Relaxed surfaces of AuLaMn2Te2O12 (C2/c)

Miller indices refer to the conventional cell with roughly a = 5.0 Å, b = 9.3 Å, c = 19.8 Å, beta = 91.0°. A slab's termination, or an adsorbate's site, needn't be the most stable one. Unless it was free, the lattice is the bulk crystal's, which may come from another functional.

A (001) slab with H2O added as an adsorbate (4 Au, 2 H, 4 La, 8 Mn, 49 O and 8 Te atoms), relaxed in r2SCAN+U with the first 19 atoms held:
75
Lattice="5.0453 0 0 0 9.3276 0 0 0 35.394" pbc="T T F"
Au 4.683 0.614 7.145
O 3.855 2.486 7.827
O 1.803 0.599 7.867
O 1.431 3.445 7.912
O 4.255 5.293 7.949
O 1.355 7.045 7.925
O 3.916 8.025 7.865
Mn 2.328 2.148 8.916
Te 4.876 3.761 8.889
Mn 4.865 6.759 8.931
Te 2.319 8.355 8.919
O 2.961 0.553 10.012
O 0.726 2.347 9.979
O 3.29 3.466 10.015
O 3.254 7.041 10.028
O 0.728 8.189 10.024
O 0.43 5.227 10.084
La 4.931 0.62 11.511
La 2.455 5.266 11.507
O 1.443 3.54 12.86
O 3.978 8.202 12.868
O 4.039 2.362 13.031
O 1.532 7.01 13.039
O 1.821 0.504 13.092
O 4.335 5.171 13.107
Mn 2.461 2.094 14.09
Te 5.036 3.664 14.08
Mn 4.993 6.762 14.095
Te 2.52 8.327 14.081
O 0.87 2.294 15.055
O 3.364 3.485 15.144
O 3.405 6.966 15.064
O 0.852 8.156 15.148
O 3.305 0.39 15.19
O 0.777 5.05 15.191
Au 2.335 4.654 16.448
Au 4.863 9.318 16.459
O 3.9 4.258 17.698
O 1.306 5.826 17.748
O 1.368 8.92 17.737
O 3.83 1.147 17.776
O 1.273 2.338 17.843
O 3.803 7.02 17.853
Te 2.159 0.988 18.839
Mn 4.73 2.553 18.81
Te 4.682 5.64 18.815
Mn 2.213 7.209 18.817
O 0.349 4.138 19.788
O 2.839 8.805 19.834
O 3.149 2.312 19.872
O 0.633 6.936 19.868
O 3.221 5.754 20.028
O 0.708 1.132 20.059
La 2.219 4.051 21.418
La 4.81 8.689 21.375
O 4.228 4.244 22.786
O 1.375 5.91 22.84
O 3.936 1.044 22.863
O 3.869 7.029 22.924
O 1.477 2.212 22.961
O 1.635 8.761 22.968
Te 4.83 5.675 23.935
Mn 4.896 2.476 23.951
Mn 2.265 7.252 24.004
Te 2.43 0.88 24.058
O 3.402 2.22 25.004
O 0.398 4.172 24.982
O 3.193 5.869 25.004
O 0.729 6.962 24.993
O 2.983 8.653 25.006
O 0.932 1.216 25.25
H 1.227 1.793 26.085
Au 2.301 4.356 26.08
O 1.608 2.794 27.128
H 0.806 3.063 27.594

A (001) slab with H2O added as an adsorbate (4 Au, 2 H, 4 La, 8 Mn, 49 O and 8 Te atoms), relaxed in r2SCAN+U with the first 19 atoms held:
75
Lattice="5.0453 0 0 0 9.3276 0 0 0 35.394" pbc="T T F"
Au 4.683 0.614 7.145
O 3.855 2.486 7.827
O 1.803 0.599 7.867
O 1.431 3.445 7.912
O 4.255 5.293 7.949
O 1.355 7.045 7.925
O 3.916 8.025 7.865
Mn 2.328 2.148 8.916
Te 4.876 3.761 8.889
Mn 4.865 6.759 8.931
Te 2.319 8.355 8.919
O 2.961 0.553 10.012
O 0.726 2.347 9.979
O 3.29 3.466 10.015
O 3.254 7.041 10.028
O 0.728 8.189 10.024
O 0.43 5.227 10.084
La 4.931 0.62 11.511
La 2.455 5.266 11.507
O 1.441 3.546 12.867
O 3.971 8.205 12.864
O 4.034 2.362 13.036
O 1.523 7.007 13.038
O 1.81 0.504 13.093
O 4.325 5.17 13.116
Mn 2.456 2.095 14.096
Te 5.033 3.663 14.086
Mn 4.986 6.759 14.1
Te 2.513 8.325 14.075
O 0.866 2.29 15.058
O 3.396 6.965 15.062
O 0.845 8.152 15.147
O 3.298 0.388 15.184
O 3.364 3.483 15.157
O 0.775 5.048 15.197
Au 4.86 0.001 16.443
Au 2.337 4.663 16.452
O 3.834 1.177 17.741
O 3.901 4.278 17.705
O 1.306 5.844 17.745
O 1.376 8.942 17.703
O 1.287 2.368 17.833
O 3.801 7.03 17.837
Te 2.166 1 18.812
Mn 4.742 2.569 18.793
Te 4.684 5.666 18.818
Mn 2.212 7.231 18.801
O 0.35 4.158 19.788
O 2.869 8.821 19.79
O 3.165 2.305 19.858
O 0.628 6.981 19.859
O 0.714 1.126 20.031
O 3.226 5.775 20.03
La 2.246 4.037 21.383
La 4.763 8.728 21.39
O 4.258 4.085 22.823
O 1.416 5.837 22.84
O 1.711 8.75 22.845
O 3.904 1.166 22.917
O 1.425 2.279 22.905
O 3.966 6.967 22.876
Te 2.319 0.883 24.021
Mn 4.891 2.527 23.965
Te 4.882 5.596 23.956
Mn 2.36 7.192 23.971
O 0.404 4.037 24.948
O 0.728 1.229 25.001
O 3.276 5.884 24.955
O 0.84 6.834 25.04
O 2.936 8.681 24.982
O 3.334 2.227 25.056
Au 2.589 3.655 26.291
H 1.44 5.879 26.573
O 1.796 5.331 27.316
H 2.542 5.845 27.65

A (001) slab with NH3 added as an adsorbate (4 Au, 3 H, 4 La, 8 Mn, 1 N, 48 O and 8 Te atoms), relaxed in r2SCAN+U with the first 19 atoms held:
76
Lattice="5.0453 0 0 0 9.3276 0 0 0 35.394" pbc="T T F"
Au 4.683 0.614 7.145
O 3.855 2.486 7.827
O 1.803 0.599 7.867
O 1.431 3.445 7.912
O 4.255 5.293 7.949
O 1.355 7.045 7.925
O 3.916 8.025 7.865
Mn 2.328 2.148 8.916
Te 4.876 3.761 8.889
Mn 4.865 6.759 8.931
Te 2.319 8.355 8.919
O 2.961 0.553 10.012
O 0.726 2.347 9.979
O 3.29 3.466 10.015
O 3.254 7.041 10.028
O 0.728 8.189 10.024
O 0.43 5.227 10.084
La 4.931 0.62 11.511
La 2.455 5.266 11.507
O 1.439 3.546 12.866
O 3.971 8.204 12.863
O 4.033 2.366 13.035
O 1.523 7.01 13.038
O 1.813 0.507 13.09
O 4.326 5.174 13.113
Mn 2.456 2.097 14.093
Te 5.032 3.666 14.085
Mn 4.986 6.762 14.098
Te 2.513 8.328 14.075
O 0.866 2.294 15.057
O 3.398 6.97 15.062
O 0.844 8.157 15.142
O 3.298 0.392 15.184
O 3.361 3.486 15.151
O 0.772 5.052 15.196
Au 4.861 0 16.445
Au 2.338 4.664 16.45
O 3.837 1.173 17.749
O 3.906 4.275 17.703
O 1.31 5.844 17.746
O 1.376 8.938 17.707
O 1.286 2.365 17.832
O 3.803 7.031 17.839
Te 2.166 1 18.814
Mn 4.741 2.569 18.796
Te 4.687 5.664 18.815
Mn 2.215 7.23 18.805
O 0.353 4.156 19.787
O 2.863 8.821 19.795
O 3.163 2.309 19.857
O 0.632 6.977 19.859
O 0.713 1.132 20.032
O 3.228 5.774 20.024
La 2.244 4.045 21.385
La 4.775 8.727 21.384
O 4.265 4.086 22.825
O 1.413 5.843 22.834
O 1.725 8.752 22.835
O 3.918 1.168 22.909
O 1.44 2.281 22.905
O 3.961 6.962 22.866
Te 2.339 0.882 24.012
Mn 4.907 2.533 23.965
Te 4.88 5.604 23.957
Mn 2.36 7.196 23.962
O 0.411 4.043 24.95
O 0.745 1.23 24.992
O 3.27 5.881 24.954
O 0.83 6.868 25.011
O 2.952 8.683 24.973
O 3.354 2.224 25.052
Au 2.622 3.599 26.356
H 1.515 5.823 26.665
N 1.813 5.166 27.398
H 0.999 4.887 27.935
H 2.457 5.653 28.009

A (001) slab with NH3 added as an adsorbate (4 Au, 3 H, 4 La, 8 Mn, 1 N, 48 O and 8 Te atoms), relaxed in r2SCAN+U with the first 19 atoms held:
76
Lattice="5.0453 0 0 0 9.3276 0 0 0 35.394" pbc="T T F"
Au 4.683 0.614 7.145
O 3.855 2.486 7.827
O 1.803 0.599 7.867
O 1.431 3.445 7.912
O 4.255 5.293 7.949
O 1.355 7.045 7.925
O 3.916 8.025 7.865
Mn 2.328 2.148 8.916
Te 4.876 3.761 8.889
Mn 4.865 6.759 8.931
Te 2.319 8.355 8.919
O 2.961 0.553 10.012
O 0.726 2.347 9.979
O 3.29 3.466 10.015
O 3.254 7.041 10.028
O 0.728 8.189 10.024
O 0.43 5.227 10.084
La 4.931 0.62 11.511
La 2.455 5.266 11.507
O 1.441 3.546 12.866
O 3.97 8.205 12.864
O 4.035 2.362 13.036
O 1.522 7.007 13.038
O 1.81 0.504 13.093
O 4.325 5.17 13.116
Mn 2.457 2.095 14.095
Te 5.033 3.663 14.086
Mn 4.985 6.76 14.1
Te 2.512 8.325 14.075
O 0.867 2.29 15.058
O 3.395 6.965 15.062
O 0.845 8.153 15.147
O 3.297 0.388 15.184
O 3.365 3.482 15.156
O 0.776 5.047 15.196
Au 4.859 0.002 16.444
Au 2.338 4.662 16.451
O 3.831 1.179 17.742
O 3.901 4.277 17.705
O 1.308 5.843 17.743
O 1.375 8.943 17.703
O 1.285 2.369 17.836
O 3.803 7.029 17.834
Te 2.164 1 18.814
Mn 4.74 2.568 18.798
Te 4.686 5.666 18.815
Mn 2.213 7.232 18.797
O 0.348 4.159 19.79
O 2.87 8.821 19.788
O 3.161 2.305 19.86
O 0.63 6.98 19.856
O 0.711 1.121 20.033
O 3.227 5.779 20.027
La 2.25 4.048 21.384
La 4.759 8.718 21.39
O 4.258 4.079 22.831
O 1.403 5.835 22.84
O 1.717 8.757 22.835
O 3.919 1.17 22.916
O 1.438 2.29 22.911
O 3.943 6.954 22.863
Te 2.332 0.883 24.014
Mn 4.904 2.534 23.968
Te 4.865 5.604 23.962
Mn 2.343 7.19 23.966
O 0.746 1.236 25.003
O 0.395 4.047 24.959
O 3.253 5.88 24.958
O 0.809 6.878 25.005
O 2.936 8.679 24.975
O 3.357 2.213 25.057
Au 2.597 3.543 26.385
H 1.604 5.814 26.786
N 1.681 5.034 27.446
H 0.738 4.732 27.671
H 2.137 5.355 28.29

A (001) slab (4 Au, 4 La, 8 Mn, 48 O and 8 Te atoms), relaxed in r2SCAN+U with the first 19 atoms held:
72
Lattice="5.0453 0 0 0 9.3276 0 0 0 35.394" pbc="T T F"
Au 4.683 0.614 7.145
O 3.855 2.486 7.827
O 1.803 0.599 7.867
O 1.431 3.445 7.912
O 4.255 5.293 7.949
O 1.355 7.045 7.925
O 3.916 8.025 7.865
Mn 2.328 2.148 8.916
Te 4.876 3.761 8.889
Mn 4.865 6.759 8.931
Te 2.319 8.355 8.919
O 2.961 0.553 10.012
O 0.726 2.347 9.979
O 3.29 3.466 10.015
O 3.254 7.041 10.028
O 0.728 8.189 10.024
O 0.43 5.227 10.084
La 4.931 0.62 11.511
La 2.455 5.266 11.507
O 1.443 3.547 12.868
O 3.97 8.205 12.863
O 4.037 2.364 13.037
O 1.522 7.007 13.037
O 1.81 0.504 13.09
O 4.325 5.17 13.118
Mn 2.459 2.096 14.096
Te 5.035 3.664 14.088
Mn 4.985 6.76 14.101
Te 2.511 8.326 14.073
O 0.87 2.29 15.058
O 3.394 6.967 15.062
O 0.844 8.154 15.145
O 3.295 0.389 15.183
O 3.369 3.482 15.159
O 0.778 5.048 15.199
Au 4.859 0.006 16.44
Au 2.343 4.663 16.454
O 3.833 1.187 17.735
O 3.906 4.279 17.713
O 1.313 5.841 17.749
O 1.379 8.949 17.695
O 1.287 2.379 17.838
O 3.807 7.029 17.832
Te 2.167 1.004 18.807
Mn 4.743 2.572 18.801
Te 4.69 5.67 18.821
Mn 2.217 7.236 18.792
O 0.346 4.165 19.806
O 2.877 8.825 19.776
O 3.165 2.304 19.859
O 0.635 6.99 19.856
O 0.713 1.119 20.026
O 3.232 5.792 20.031
La 2.272 4.053 21.385
La 4.748 8.728 21.386
O 1.728 8.771 22.811
O 3.917 1.201 22.882
O 1.435 2.322 22.915
O 4.242 4.114 22.881
O 1.427 5.81 22.867
O 3.946 6.954 22.866
Te 2.329 0.908 24.006
Mn 4.879 2.522 23.976
Te 4.882 5.642 23.973
Mn 2.335 7.238 23.964
O 2.947 8.703 24.947
O 0.728 1.227 24.983
O 0.359 4.072 25.024
O 3.283 5.97 25.027
O 0.798 6.953 24.968
O 3.351 2.185 25.067
Au 2.527 4.053 25.749
